Relaxed surfaces of TmAgTe2 (P3m1)

Miller indices refer to the conventional cell with roughly a = 4.3 Å, c = 7.3 Å. A slab's termination, or an adsorbate's site, needn't be the most stable one. Unless it was free, the lattice is the bulk crystal's, which may come from another functional.

A (11-20) slab (4 Ag, 8 Te and 4 Tm atoms), relaxed in r2SCAN+rVV10 with the first 8 atoms held:
16
Lattice="7.3049 0 0 0 7.6156 0 0 0 21.8953" pbc="T T F"
Te 1.678 1.269 9.848
Ag 4.398 1.269 9.848
Tm 0.078 3.808 9.848
Te 5.615 6.346 9.848
Tm 0.078 0 12.047
Te 5.615 2.539 12.047
Te 1.678 5.077 12.047
Ag 4.398 5.077 12.047
Te 5.722 2.437 7.617
Te 1.614 5.175 7.652
Tm 0.028 7.591 7.956
Ag 3.923 4.213 8.779
Ag 3.923 0.405 13.116
Tm 0.028 3.783 13.939
Te 1.614 1.367 14.243
Te 5.722 6.244 14.278

A (11-20) slab with H added as an adsorbate (4 Ag, 1 H, 8 Te and 4 Tm atoms, net moment 0.7 μB), relaxed in r2SCAN+rVV10 with the first 8 atoms held:
17
Lattice="7.3049 0 0 0 7.6156 0 0 0 21.8953" pbc="T T F"
Te 5.722 2.437 6.367
Te 1.614 5.175 6.402
Tm 0.028 7.591 6.706
Ag 3.923 4.213 7.529
Te 1.678 1.269 8.598
Ag 4.398 1.269 8.598
Tm 0.078 3.808 8.598
Te 5.615 6.346 8.598
Te 5.558 2.497 10.76
Te 1.781 5.047 10.808
Tm 0.154 7.564 10.989
Ag 4.554 5.231 11.113
Tm 7.147 3.803 12.81
Te 1.782 1.53 12.972
Te 5.85 6.45 13.193
Ag 4.358 2.216 13.36
H 5.793 2.844 14.153
